Relaxed structures from a DFT study of these cases, among others:
- the reaction InH* + F* + H2(g) → InH2* + HF(g) at a top In atom (originally bonded to 6 F) on InF3(01-12)
- the reaction InH2* + F* → In vacancy + InH2F(g) at a top In atom (originally bonded to 6 F) on InF3(01-12)
- the reaction In* + 3 F* → In vacancy + InF3(g) at a top In atom (originally bonded to 6 F) on InF3(01-12)
- the reaction In* + 3 F* + 2 H2(g) → In vacancy + InH2F(g) + 2 HF(g) at a top In atom (originally bonded to 6 F) on InF3(01-12)
- the vacancy left by removing a top In atom (originally bonded to 6 F) and 3 F on InF3(01-12)
- the etch reaction InF3(s) + 2 H2(g) → InH2F(g) + 2 HF(g) of bulk InF3 (R-3c)
- gaseous InH2F
- the reaction InH* + F* + SiH4(g) → InH2* + SiH3F(g) at a top In atom (originally bonded to 6 F) on InF3(01-12)

They can include metastable forms and reference structures, such as a clean host or a free molecule. Learned potentials proposed many of the starting structures, and made any amorphous part.

A slab (F70H2In24), relaxed in r2SCAN+rVV10 with the first 24 atoms held:
96
Lattice="11.4597 0 0 5.7299 10.2496 0 0 0 30" pbc="T T F"
F 4.925 1.24 6.003
F 10.655 1.24 6.003
F 7.801 6.435 6
F 13.531 6.436 6
F 10.554 8.828 6.565
F 16.284 8.828 6.565
F 7.689 9.105 6.56
F 13.419 9.105 6.56
F 5.389 3.709 6.727
F 11.118 3.709 6.727
F 2.524 3.971 6.723
F 8.254 3.971 6.723
In 0.406 0.037 7.272
In 6.136 0.037 7.272
F 1.966 1.437 7.312
F 7.696 1.437 7.312
In 3.796 2.465 7.317
In 9.526 2.465 7.317
In 6.662 5.218 7.319
In 12.392 5.218 7.319
F 4.825 6.239 7.313
F 10.555 6.239 7.314
In 9 7.645 7.278
In 14.73 7.645 7.277
F 4.713 0.984 8.476
F 10.479 1.016 8.493
F 7.541 6.749 8.453
F 13.29 6.72 8.459
F 15.388 8.349 9.125
F 9.612 8.44 9.096
F 12.453 9.557 9.123
F 3.72 3.328 9.207
F 9.425 3.325 9.196
F 6.596 4.334 9.198
F 12.386 4.278 9.172
F 6.763 9.626 9.175
F 11.567 6.724 10.44
F 8.722 0.83 10.608
F 2.998 0.851 10.64
F 8.752 5.911 10.565
F 14.528 5.878 10.599
F 5.873 6.782 10.58
F 5.95 1.728 10.673
F 11.692 1.718 10.82
In 9.801 7.625 10.986
In 4.092 2.546 11.105
In 9.811 2.53 11.092
In 6.933 5.092 11.13
In 12.676 5.084 11.086
In 15.512 7.631 11.094
In 12.647 10.207 11.104
In 6.957 10.199 11.206
F 13.618 8.403 11.375
F 10.801 4.303 11.47
F 8.033 3.43 11.644
F 5.105 4.271 11.62
F 8.031 8.478 11.631
F 16.599 9.317 11.627
F 2.325 3.446 11.715
F 10.872 9.27 11.651
F 10.157 6.768 12.865
F 4.351 1.758 13.014
F 12.975 5.904 13
F 4.391 6.761 12.966
F 7.046 0.586 13.083
F 9.878 1.834 13.053
F 7.335 5.855 13.053
F 1.537 0.545 13.209
F 11.908 3.547 13.656
F 14.661 9.019 13.653
F 6.434 3.425 13.766
F 9.183 9.15 14.408
F 3.511 4.044 14.598
F 5.928 8.836 14.577
In 13.063 4.843 14.804
In 10.233 7.476 14.752
In 4.287 7.65 14.839
In 4.914 2.501 14.87
In 10.592 2.491 14.918
In 7.256 4.962 14.927
F 11.967 8.587 14.946
In 13.43 10.114 14.922
F 9.148 4.026 14.979
In 7.474 10.228 15.221
H 11.581 1.131 15.464
F 11.393 5.995 15.467
F 5.7 6.258 15.481
F 14.215 6.407 15.524
F 8.535 6.558 15.536
F 6.075 0.953 15.643
F 8.845 1.438 15.586
F 3.228 1.552 15.569
F 12.095 3.601 16.163
F 6.088 3.731 16.196
F 14.708 8.958 16.163
H 7.611 9.606 16.81

A slab (F70H2In24), relaxed in r2SCAN+rVV10 with the first 24 atoms held:
96
Lattice="11.4597 0 0 5.7299 10.2496 0 0 0 30" pbc="T T F"
F 4.925 1.24 6.003
F 10.655 1.24 6.003
F 7.801 6.435 6
F 13.531 6.436 6
F 10.554 8.828 6.565
F 16.284 8.828 6.565
F 7.689 9.105 6.56
F 13.419 9.105 6.56
F 5.389 3.709 6.727
F 11.118 3.709 6.727
F 2.524 3.971 6.723
F 8.254 3.971 6.723
In 0.406 0.037 7.272
In 6.136 0.037 7.272
F 1.966 1.437 7.312
F 7.696 1.437 7.312
In 3.796 2.465 7.317
In 9.526 2.465 7.317
In 6.662 5.218 7.319
In 12.392 5.218 7.319
F 4.825 6.239 7.313
F 10.555 6.239 7.314
In 9 7.645 7.278
In 14.73 7.645 7.277
F 4.739 1.006 8.487
F 10.46 1.002 8.484
F 7.56 6.717 8.464
F 13.296 6.711 8.466
F 9.639 8.358 9.122
F 15.358 8.372 9.124
F 12.506 9.579 9.117
F 3.71 3.349 9.192
F 9.425 3.325 9.207
F 6.62 4.291 9.183
F 12.346 4.293 9.183
F 6.759 9.622 9.15
F 5.821 6.732 10.498
F 11.563 6.739 10.504
F 8.739 0.849 10.631
F 3.008 0.86 10.589
F 8.785 5.874 10.619
F 14.511 5.891 10.626
F 5.962 1.75 10.719
F 11.672 1.746 10.755
In 4.092 2.556 11.082
In 9.802 2.555 11.113
In 6.933 5.09 11.094
In 12.663 5.086 11.096
In 9.786 7.621 11.084
In 15.517 7.635 11.08
In 12.668 10.215 11.101
In 6.951 10.222 11.152
F 7.898 8.392 11.417
F 13.651 8.436 11.477
F 10.869 9.322 11.544
F 5.084 4.292 11.571
F 10.812 4.291 11.573
F 16.593 9.329 11.588
F 2.304 3.427 11.679
F 8.025 3.434 11.71
H 1.452 0.519 12.965
F 4.178 1.801 13.032
F 7.207 5.849 13.027
F 12.97 5.89 13.005
F 10.163 6.803 12.978
F 4.448 6.88 12.993
F 7.069 0.609 13.088
F 9.985 1.828 13.078
F 9.177 9.142 13.565
F 12.006 3.501 13.747
F 14.851 9.222 13.707
F 6.184 3.439 13.778
In 2.055 0.027 14.671
In 10.02 7.712 14.841
F 6.196 8.84 14.768
In 10.547 2.59 14.935
F 8.943 3.928 14.908
In 7.112 4.95 14.899
In 12.903 5.012 14.889
In 4.377 7.782 14.861
F 11.85 8.767 14.879
In 13.438 10.141 14.934
In 4.765 2.455 14.954
F 3.194 3.874 14.992
H 3.357 1.288 15.421
F 14.232 6.503 15.404
F 11.966 1.172 15.512
F 5.621 6.287 15.528
F 11.32 6.252 15.493
F 8.441 6.463 15.45
F 9.048 1.339 15.639
F 6.186 1.082 15.687
F 8.9 9.044 16.042
F 5.937 3.753 16.208
F 11.73 3.802 16.21
F 14.673 8.952 16.192

A slab (F70H2In24), relaxed in r2SCAN+rVV10 with the first 24 atoms held:
96
Lattice="11.4597 0 0 5.7299 10.2496 0 0 0 30" pbc="T T F"
F 4.925 1.24 6.003
F 10.655 1.24 6.003
F 7.801 6.435 6
F 13.531 6.436 6
F 10.554 8.828 6.565
F 16.284 8.828 6.565
F 7.689 9.105 6.56
F 13.419 9.105 6.56
F 5.389 3.709 6.727
F 11.118 3.709 6.727
F 2.524 3.971 6.723
F 8.254 3.971 6.723
In 0.406 0.037 7.272
In 6.136 0.037 7.272
F 1.966 1.437 7.312
F 7.696 1.437 7.312
In 3.796 2.465 7.317
In 9.526 2.465 7.317
In 6.662 5.218 7.319
In 12.392 5.218 7.319
F 4.825 6.239 7.313
F 10.555 6.239 7.314
In 9 7.645 7.278
In 14.73 7.645 7.277
F 4.709 0.979 8.473
F 10.489 1.026 8.497
F 13.291 6.719 8.456
F 7.535 6.755 8.45
F 9.615 8.435 9.097
F 15.37 8.368 9.123
F 12.452 9.563 9.13
F 3.705 3.323 9.205
F 9.419 3.318 9.204
F 6.603 4.331 9.194
F 12.374 4.268 9.168
F 6.769 9.633 9.178
F 11.573 6.71 10.407
F 8.749 5.89 10.546
F 8.72 0.832 10.617
F 14.515 5.888 10.588
F 5.856 6.789 10.56
F 3.003 0.847 10.651
F 5.934 1.729 10.668
F 11.676 1.698 10.875
In 9.812 7.595 10.975
In 9.794 2.533 11.104
In 4.084 2.551 11.108
In 6.92 5.101 11.126
In 12.674 5.077 11.079
In 15.502 7.637 11.086
In 12.638 10.212 11.112
In 6.969 10.184 11.216
F 13.615 8.417 11.409
F 10.804 4.291 11.496
F 5.069 4.303 11.563
F 8.056 8.469 11.636
F 16.611 9.309 11.62
F 2.309 3.437 11.706
F 8.02 3.443 11.672
F 10.871 9.255 11.666
F 10.147 6.76 12.851
F 7.05 0.701 13.048
F 4.328 1.831 13.045
F 12.95 5.924 12.974
F 7.239 5.959 13.011
F 4.309 6.813 12.986
F 9.87 1.89 13.093
F 1.659 0.443 13.233
F 14.736 9.214 13.634
F 11.94 3.549 13.704
F 6.285 3.603 13.766
H 9.352 9.23 14.444
F 5.977 8.787 14.532
In 10.156 7.732 14.655
F 3.332 4.061 14.781
In 12.929 4.994 14.841
In 15.683 7.77 14.83
F 12.086 8.666 14.815
In 4.844 2.603 14.91
In 10.453 2.719 14.915
F 8.997 4.188 14.907
In 7.13 5.14 14.925
In 13.437 10.247 14.897
In 7.486 10.155 15.25
F 11.259 6.191 15.37
F 5.541 6.336 15.548
F 14.121 6.54 15.506
F 8.422 6.703 15.462
F 6.066 1.061 15.613
F 11.567 1.148 15.566
F 3.252 1.473 15.576
F 8.827 1.59 15.607
F 6.034 3.828 16.207
F 11.8 3.809 16.182
F 14.697 9.089 16.156
H 7.757 9.418 16.759
